Relaxed structures: amorphous Ti44La22Si20Hf14 oxide

A learned potential made each cell by melting and quenching, and DFT then relaxed it at 0 K.

A cell of the glass, with its volume free (Hf5La8O66Si7Ti15), relaxed in r2SCAN+rVV10:
101
Lattice="10.9415 0 0 0 10.9415 0 0 0 10.9415" pbc="T T T"
Ti 9.395 5.057 0.053
O 0.108 5.934 0.155
O 3.197 6.113 0.182
O 8.005 1.454 0.389
O 7.483 4.664 0.394
Ti 3.084 0.266 0.714
Si 6.865 6.162 0.763
O 8.366 6.921 0.882
O 2.385 9.404 0.94
O 5.514 9.263 1.025
Si 9.006 0.325 1.058
O 3.651 1.949 1.299
Ti 0.619 3.818 1.332
O 10.731 8.82 1.345
O 8.213 9.92 1.475
La 1.577 7.15 1.818
O 0.781 2.211 2.128
O 9.871 4.39 2.085
O 6.09 6.059 2.176
La 7.413 3.093 2.31
O 1.96 4.732 2.253
Ti 6.359 9.983 2.306
O 6.035 0.958 2.434
O 9.395 1.135 2.437
Hf 9.111 7.969 2.556
O 3.279 0.095 2.806
O 5.075 3.506 2.807
O 3.693 7.854 2.786
Ti 4.406 1.678 2.923
O 10.576 6.681 3.024
O 7.145 8.416 3.139
Si 10.822 1.41 3.204
Ti 3.509 4.369 3.275
O 0.608 0.025 3.551
Hf 5.388 7.292 3.651
Ti 3.309 9.451 3.689
O 1.485 8.608 3.824
O 5.184 9.506 3.796
O 9.716 9.199 4.115
O 2.98 2.901 4.208
O 8.296 3.757 4.241
Hf 9.678 5.255 4.241
O 3.883 5.774 4.295
O 8.418 6.775 4.261
Si 0.313 9.589 4.35
O 10.614 2.206 4.581
O 7.604 0.474 4.938
O 4.953 1.392 4.951
O 0.631 4.739 5.018
La 7.762 8.782 5.616
O 3.216 9.446 5.587
Si 6.251 0.762 5.737
Ti 1.041 3.048 5.731
O 5.543 7.69 5.657
O 0.542 9.749 5.959
O 2.139 1.305 6.105
Ti 3.848 2.631 6.096
La 8.734 2.602 6.306
O 5.056 3.909 6.277
O 9.351 5.156 6.39
La 2.125 6.149 6.397
O 2.471 3.85 6.632
O 5.796 10.383 6.58
Ti 2.131 10.615 6.791
Ti 4.566 8.693 6.931
O 6.637 1.791 6.978
O 0.007 2.807 7.145
O 8.972 9.696 7.4
O 7.891 7.161 7.527
O 0.285 7.463 7.484
Si 8.516 5.681 7.678
O 3.552 7.456 7.69
O 4.244 1.9 7.777
Ti 10.615 9.252 7.76
O 3.491 10.218 7.92
O 7.457 4.461 7.953
Hf 5.703 3.511 8.143
O 0.827 10.633 8.252
Hf 5.254 0.24 8.61
O 5.572 8.968 8.562
O 1.609 5.608 8.742
O 8.881 1.874 8.785
O 9.4 5.818 9.133
O 4.332 4.463 9.168
Ti 0.335 6.858 9.322
La 0.267 1.901 9.355
O 7.193 10.795 9.396
La 7.765 8.496 9.541
O 10.215 8.636 9.544
O 6.223 2.105 9.553
Si 7.678 1.376 9.709
Ti 2.785 4.833 9.989
O 1.529 8.044 10.08
La 4.052 8.203 10.24
O 4.274 10.87 10.323
O 6.142 6.907 10.485
O 1.703 3.504 10.696
O 1.552 0.467 10.76
O 10.088 3.46 10.776
O 10.107 0.067 10.871
Ti 0.644 9.613 10.911

A cell of the glass, with its volume free (Hf5La8O68Si7Ti16), relaxed in r2SCAN+rVV10:
104
Lattice="11.109 0 0 0 11.109 0 0 0 11.109" pbc="T T T"
O 8.012 0.43 0.109
O 3.371 0.277 0.173
O 2.338 5.281 0.194
Ti 7.759 4.844 0.428
O 9.237 5.665 0.493
O 0.829 9.701 0.579
Ti 2.955 6.796 0.781
Ti 0.891 2.753 1.12
O 2.786 2.574 1.305
O 6.797 6.491 1.258
Hf 8.704 1.853 1.387
O 5.695 4.377 1.541
O 1.154 7.189 1.488
O 3.345 8.887 1.614
O 5.558 11.047 1.613
Ti 3.74 1.087 1.778
Si 0.576 8.655 1.759
O 10.575 1.766 1.966
O 8.03 3.637 1.973
O 0.693 4.105 2.196
O 10.097 8.477 2.177
O 4 6.16 2.273
Si 5.655 5.944 2.354
O 2.669 0.297 2.94
O 7.494 1.35 2.934
O 1.191 9.287 3.146
O 4.911 1.913 3.238
Hf 6.43 3.26 3.187
O 5.696 7.477 3.263
Ti 3.228 9.466 3.31
Ti 6.153 0.059 3.454
Si 9.824 7.667 3.59
O 7.202 9.699 3.577
O 10.631 6.315 3.691
O 10.5 0.008 3.942
O 5.743 5.12 3.851
O 8.278 7.364 3.868
Hf 0.467 4.647 4.098
Si 6.893 8.186 4.067
O 4.616 10.335 4.163
O 9.754 3.46 4.262
O 2.392 5.292 4.291
Ti 3.798 6.334 4.299
O 3.126 7.981 4.364
Si 0.343 9.937 4.404
Ti 10.458 1.814 4.462
O 0.991 2.493 4.62
O 10.441 8.676 4.801
O 7.165 3.007 5.092
La 3.056 1.514 5.229
O 1.559 10.341 5.384
O 6.335 0.562 5.535
O 6.51 8.127 5.656
O 11.084 4.928 6.093
O 4.391 6.161 6.131
O 9.773 1.433 6.198
Si 6.45 2.047 6.188
O 4.925 2.569 6.374
O 2.72 3.772 6.481
La 8.792 4.145 6.526
Ti 4.457 4.396 6.876
O 6.426 4.813 6.914
O 8.398 6.506 6.862
Ti 6.611 6.604 6.875
La 6.068 9.973 7.243
O 8.538 10.191 7.2
O 2.566 0.746 7.313
La 10.195 8.089 7.296
O 1.391 8.265 7.315
O 3.792 9.354 7.273
Ti 2.079 9.953 7.287
Si 9.644 0.276 7.367
Hf 1.059 4.185 7.541
O 7.219 2.129 7.625
O 10.994 10.518 7.717
O 0.641 2.293 8.179
La 3.293 7.179 8.345
O 6.076 7.593 8.349
O 10.133 4.126 8.486
O 4.186 4.903 8.509
O 1.39 5.77 8.585
O 9.313 1.067 8.807
Ti 1.925 1.198 9.084
O 6.39 0.037 9.309
O 2.12 10.298 9.265
O 2.995 2.467 9.493
O 10.183 8.101 9.536
Ti 7.355 1.66 9.557
Ti 10.417 2.635 9.57
O 6.984 5.452 9.983
La 10.106 10.206 10.306
O 0.426 1.221 10.442
Hf 6.292 7.282 10.438
O 2.363 7.896 10.397
O 4.829 9.235 10.441
O 6.143 2.498 10.451
O 8.722 2.849 10.62
La 0.122 6.125 10.568
La 4.278 3.989 10.687
O 0.237 3.69 10.785
O 4.513 6.555 10.761
Ti 2.933 9.665 10.841
O 7.371 8.964 10.944
Ti 6.259 10.357 11.026

A cell of the glass, with its volume free (Hf5La8O66Si7Ti15), relaxed in r2SCAN+rVV10:
101
Lattice="10.902 0 0 0 10.902 0 0 0 10.902" pbc="T T T"
O 8.172 2.047 0.038
O 6.476 8.608 0.067
O 9.373 8.986 0.157
Ti 3.457 1.086 0.487
La 2.012 5.078 0.541
O 0.613 6.977 0.518
Hf 9.967 2.91 0.693
O 2.544 2.732 0.836
O 3.946 10.124 0.865
O 6.558 6.084 0.963
Si 5.022 6.507 1.145
O 6.96 10.771 1.114
O 8.548 4.375 1.237
Ti 7.804 8.983 1.247
O 1.511 9.244 1.547
O 0.299 1.369 1.555
O 6.044 2.938 1.656
O 4.415 5.032 1.724
O 8.834 7.193 1.652
Ti 7.319 1.517 1.759
Hf 10.648 8.305 1.758
O 0.408 3.881 1.888
Ti 8.028 5.638 2.337
O 4.599 7.628 2.268
O 3.309 1.116 2.474
O 9.01 1.89 2.54
Ti 1.663 2.182 2.5
O 9.474 9.954 2.462
Si 5.379 4.038 2.681
Hf 2.879 10.003 2.782
O 6.993 8.534 2.876
O 1.964 5.589 2.982
Ti 10.33 0.458 3.05
O 6.531 5.002 3.315
Si 5.498 8.457 3.468
O 4.811 9.941 3.544
O 1.28 0.359 3.605
O 6.793 1.318 3.562
Ti 0.522 4.766 3.639
O 9.593 5.547 3.629
O 10.799 7.945 3.723
O 4.415 3.472 3.804
O 1.018 2.986 4.073
O 2.572 8.715 4.293
Ti 8.215 1.816 4.688
La 3.744 5.926 4.715
O 5.26 7.522 4.749
O 9.797 0.803 4.79
Ti 9.936 7.016 4.906
La 4.885 1.282 4.958
O 8.233 3.528 5.055
O 0.728 5.526 5.346
O 8.405 7.971 5.3
O 2.956 2.286 5.808
Si 2.648 9.019 5.878
La 0.863 1.473 6.052
O 7.326 1.487 6.222
O 1.321 9.907 6.335
O 3.878 9.983 6.298
O 5.338 3.402 6.43
O 10.767 7.625 6.481
O 6.538 9.659 6.519
Ti 7.111 3.568 6.627
O 2.619 7.579 6.62
Si 7.901 8.812 6.602
O 7.195 5.425 6.747
O 3.368 5.162 6.987
O 9.11 9.823 7.1
Hf 1.223 6.134 7.247
O 10.018 2.555 7.334
Hf 3.576 2.984 7.528
Ti 10.877 9.241 7.458
O 4.778 1.186 7.557
Ti 5.17 10.356 7.689
O 1.434 4.011 7.843
O 7.87 7.757 7.874
O 10.284 5.542 7.975
Si 6.962 6.401 7.996
O 5.401 6.834 8.147
O 2.156 1.666 8.305
O 0.103 0.052 8.418
O 7.477 3.088 8.371
La 8.541 0.988 8.484
Ti 10.681 3.813 8.477
Ti 3.951 5.855 8.639
O 0.446 8.274 8.868
O 2.224 6.324 9.107
O 6.607 10.657 9.069
O 4.333 9.605 9.184
Si 1.08 1.012 9.304
O 4.304 4.177 9.251
O 7.507 5.723 9.357
O 10.873 2.084 9.867
La 9.553 6.764 9.949
La 6.537 3.849 10.346
O 10.494 4.459 10.308
La 2.397 8.633 10.306
O 1.969 0.252 10.417
Ti 5.612 10.189 10.531
O 4.992 1.31 10.592
O 4.063 6.713 10.747

A cell of the glass, with its volume free (Hf5La8O68Si7Ti16), relaxed in r2SCAN+rVV10:
104
Lattice="11.1161 0 0 0 11.1161 0 0 0 11.1161" pbc="T T T"
O 0.1 10.579 0.044
O 10.142 8.224 0.13
O 1.901 8.52 0.147
Hf 4.448 11.099 0.126
La 9.667 3.071 0.22
O 8.389 5.152 0.178
O 2.681 0.923 0.529
O 0.61 2.156 0.518
La 8.651 10.255 0.475
O 6.519 11.102 0.756
O 2.653 5.816 1.006
O 5.04 1.776 1.085
Si 4.242 5.742 1.207
Ti 0.529 9.172 1.228
Si 6.814 1.555 1.281
O 4.767 4.254 1.431
O 7.42 8.542 1.721
O 8.498 1.22 1.819
O 4.295 9.912 1.945
Ti 1.692 1.734 2.006
O 10.805 4.71 1.95
La 9.127 6.601 2.001
Ti 5.623 8.499 2.031
Ti 1.204 5.707 2.132
O 0.431 7.304 2.055
O 4.761 6.76 2.374
O 1.355 10.415 2.446
O 2.384 3.318 2.526
O 10.053 9.633 2.498
O 6.585 2.378 2.741
Hf 4.441 2.767 2.873
O 3.149 0.991 3.065
O 0.33 1.563 3.333
Ti 3.152 10.235 3.313
O 7.402 6.332 3.457
O 2.511 8.487 3.725
Ti 10.912 10.928 3.697
O 6.727 11.023 3.691
Ti 8.13 1.701 3.792
O 5.703 8.511 3.776
O 9.089 3.154 3.966
O 1.567 5.629 3.969
O 4.967 4.322 4.153
La 8.035 9.016 4.317
O 9.265 0.242 4.357
Hf 5.706 6.276 4.376
O 9.785 7.217 4.461
La 0.037 3.681 4.61
O 4.585 1.848 4.81
Ti 2.21 7.158 4.823
O 4.141 10.461 4.871
Ti 5.887 0.39 5.134
O 0.744 10.547 5.235
O 6.97 1.938 5.392
O 3.858 6.905 5.483
O 6.513 7.545 5.872
Hf 5.389 3.308 5.994
O 0.955 7.741 6.084
O 6.19 5.126 6.191
Ti 10.172 7.147 6.159
O 7.087 10.2 6.186
La 2.653 0.983 6.355
O 10.761 5.178 6.464
O 0.401 2.353 6.581
O 3.392 3.351 6.579
La 4.723 8.877 6.67
O 9.781 9.011 6.675
O 8.614 6.448 6.929
Ti 0.802 9.527 6.886
O 2.543 9.717 6.939
O 4.936 0.331 7.111
O 9.362 0.836 7.125
Ti 6.936 6.385 7.308
Ti 8.424 10.48 7.521
Si 10.768 1.427 7.692
O 0.686 0.151 7.892
O 5.963 2.62 7.882
Si 10.817 5.231 8.107
Ti 2.611 3.721 8.24
Si 5.808 1.05 8.294
O 10.785 6.83 8.326
O 5.977 7.719 8.391
O 7.155 0.198 8.574
O 1.032 4.56 8.651
O 2.425 2.006 8.809
O 0.797 8.924 8.867
O 6.975 5.176 8.952
O 3.327 7.978 9.036
O 3.833 4.572 9.105
O 9.581 4.664 9.065
O 9.115 9.748 9.155
O 10.644 1.891 9.255
Ti 10.068 8.205 9.432
O 8.513 7.161 9.571
O 5.001 1.1 9.68
Si 8.341 5.57 9.73
Si 2.188 8.95 9.723
O 2.812 10.454 9.779
Ti 4.932 7.631 9.853
Hf 1.269 0.862 10.125
La 5.529 3.608 10.261
O 5.172 9.029 10.908
O 5.076 6.203 10.987
O 7.376 2.444 11.11

A cell of the glass, with its volume free (Hf5La8O68Si7Ti16), relaxed in r2SCAN+rVV10:
104
Lattice="11.038 0 0 0 11.038 0 0 0 11.038" pbc="T T T"
Hf 8.972 7.792 0.34
O 1.992 5.258 0.492
O 8.121 9.83 0.566
O 0.585 0.881 0.668
Ti 5.001 0.731 0.861
Ti 2.527 7.336 0.955
O 10.676 8.868 0.971
La 8.715 1.112 1.164
O 6.279 2.079 1.193
O 4.214 6.886 1.252
O 10.467 4.375 1.419
O 7.135 7.584 1.376
O 2.492 9.122 1.389
O 6.095 4.789 1.66
O 5.254 10.198 1.736
O 3.799 1.284 1.983
O 1.743 2.916 1.951
Ti 1.482 4.791 2.194
Si 6.341 3.334 2.286
Hf 7.001 9.39 2.342
Ti 0.633 1.373 2.415
O 1.435 6.75 2.526
Ti 10.54 9.201 2.734
O 7.892 3.216 2.795
O 10.401 10.935 2.85
O 7.722 0.16 3.001
O 10.141 2.265 2.969
Ti 9.57 4.12 3.139
O 3.056 4.674 3.138
O 8.874 8.5 3.089
O 9.409 5.969 3.312
Hf 3.293 2.582 3.513
O 5.247 3.274 3.469
La 4.897 6.062 3.508
La 3.429 10.165 3.53
O 1.863 0.925 3.619
O 0.397 4.447 3.784
O 0.918 8.867 3.859
Si 1.713 7.457 4.009
O 3.288 7.768 4.096
O 6 8.963 4.132
Ti 8.448 7.032 4.442
O 4.306 1.115 4.654
O 6.979 6.092 4.742
La 8.65 1.416 4.854
O 9.384 3.889 5.052
O 1.061 6.573 5.178
O 2.614 3.13 5.334
Ti 10.888 5.213 5.373
O 8.265 8.607 5.578
O 6.767 0.18 5.788
O 6.941 2.731 5.78
Ti 6.665 9.431 5.806
O 2.071 10.197 5.83
O 9.448 6.425 5.986
Hf 5.346 1.613 6.231
O 3.678 5.622 6.197
O 0.125 1.047 6.341
O 10.472 9.557 6.609
Si 0.69 10.55 6.637
O 0.595 4.214 6.691
Ti 2.735 4.024 6.796
La 7.716 4.639 6.775
O 5.416 8.667 6.978
O 4.317 0.087 7.245
O 4.519 3.389 7.24
O 2.782 7.909 7.247
Hf 9.272 8.161 7.443
Ti 3.085 9.683 7.417
Ti 0.297 2.494 7.499
Si 3.444 6.493 7.555
O 7.438 6.984 7.675
O 9.276 2.719 7.75
O 7.72 9.728 7.79
O 2.043 2.662 8.038
O 1.401 10.427 8.128
O 10.868 7.099 8.205
Si 6.077 7.738 8.159
O 2.413 5.522 8.381
O 4.85 6.642 8.418
O 5.726 1.768 8.515
Si 5.274 3.335 8.75
O 6.544 4.321 8.792
Ti 4.677 0.217 9.152
O 11.004 1.743 9.2
Si 9.367 2.025 9.235
O 3.607 9.711 9.2
Ti 0.82 6.324 9.435
O 9.093 8.608 9.534
O 8.639 0.625 9.621
O 0.133 4.501 9.555
O 6.367 8.355 9.629
Ti 7.666 9.953 9.582
O 4.292 3.701 9.968
O 1.952 7.647 10.24
O 6.052 10.901 10.266
O 3.64 0.97 10.447
La 2.063 3.044 10.452
O 9.018 3.02 10.477
La 1.444 10.043 10.529
Ti 9.81 4.808 10.819
O 8.293 5.869 10.751
La 5.909 5.985 10.784
O 10.618 6.567 10.873

A cell of the glass, with its volume free (Hf5La6O63Si7Ti15), relaxed in r2SCAN+rVV10:
96
Lattice="10.7223 0 0 0 10.7223 0 0 0 10.7223" pbc="T T T"
O 6.696 9.279 0.123
Ti 0.873 2.502 0.586
O 10.136 7.844 0.646
O 4.051 7.807 0.669
O 10.015 1.406 0.788
O 8.75 5.383 0.947
Ti 6.452 3.294 0.963
Hf 4.567 5.838 1.008
O 3.933 0.745 1.102
Ti 3.648 2.608 1.222
Ti 3.557 9.69 1.303
O 8.111 2.621 1.524
O 6.289 4.933 1.811
Si 6.691 9.298 1.773
O 3.37 4.517 1.95
O 9.681 9.962 1.942
O 1.874 9.659 1.969
O 1.986 2.351 2.133
O 0.043 3.975 2.099
O 7.693 8.039 2.125
O 5.304 2.553 2.204
Si 9.462 4.979 2.31
Ti 9.645 8.168 2.302
O 7.262 10.701 2.332
O 5.178 9.386 2.377
Hf 8.998 1.019 2.646
O 10.123 6.362 2.932
O 4.859 6.597 3.034
Hf 1.803 4.189 3.241
O 8.478 4.537 3.572
O 0.05 0.887 3.677
Ti 1.078 10.156 3.739
La 5.525 0.801 3.865
Hf 6.509 5.29 3.855
O 2.348 6.036 3.854
O 0.015 8.634 3.866
O 3.122 10.595 4.084
O 7.934 1.39 4.309
Si 3.781 6.59 4.284
O 3.268 3.256 4.373
O 7.379 6.626 4.946
O 6.247 3.638 4.974
O 0.6 4.333 4.956
O 4.737 5.607 5.247
La 9.816 6.632 5.226
O 3.618 7.901 5.208
Ti 4.387 3.699 5.636
Ti 3.491 9.711 5.622
O 5.307 9.883 5.562
O 1.251 10.102 5.696
La 8.292 2.672 6.018
O 4.809 1.921 6.204
O 8.674 8.578 6.185
O 1.13 1.972 6.476
Ti 1.199 3.759 6.536
La 6.153 7.781 6.594
O 9.7 0.473 6.716
Si 0.625 0.44 6.76
O 3.033 4.186 6.875
O 0.527 6.833 6.954
O 9.956 4.023 7.246
O 3.269 10.414 7.314
Ti 8.886 9.642 7.513
O 7.104 1.682 7.783
Ti 5.327 1.871 7.921
O 7.329 5.837 7.992
O 5.345 3.954 8.148
O 4.425 7.775 8.239
O 7.206 9.372 8.17
O 0.999 0.03 8.293
O 1.304 4.371 8.443
Si 0.226 7.243 8.45
O 3.468 2.104 8.694
O 9.826 8.456 8.671
Si 10.437 4.403 8.765
O 5.124 0.282 8.928
Ti 2.866 0.355 8.91
Hf 3.287 4.107 9.021
Si 6.52 4.83 8.962
O 10.13 5.955 9.173
O 1.472 7.754 9.305
O 8.76 0.372 9.509
Ti 3.343 7.726 9.583
Ti 6.791 10.65 9.569
O 7.448 3.761 9.811
O 10.123 3.268 9.868
O 3.355 5.86 9.993
O 5.97 5.872 10.124
O 3.007 9.643 10.142
La 8.125 7.02 10.304
O 1.62 1.127 10.431
Ti 8.608 2.057 10.36
O 6.785 1.491 10.578
O 2.234 3.513 10.642
La 0.236 9.941 10.57
O 4.761 3.588 10.686
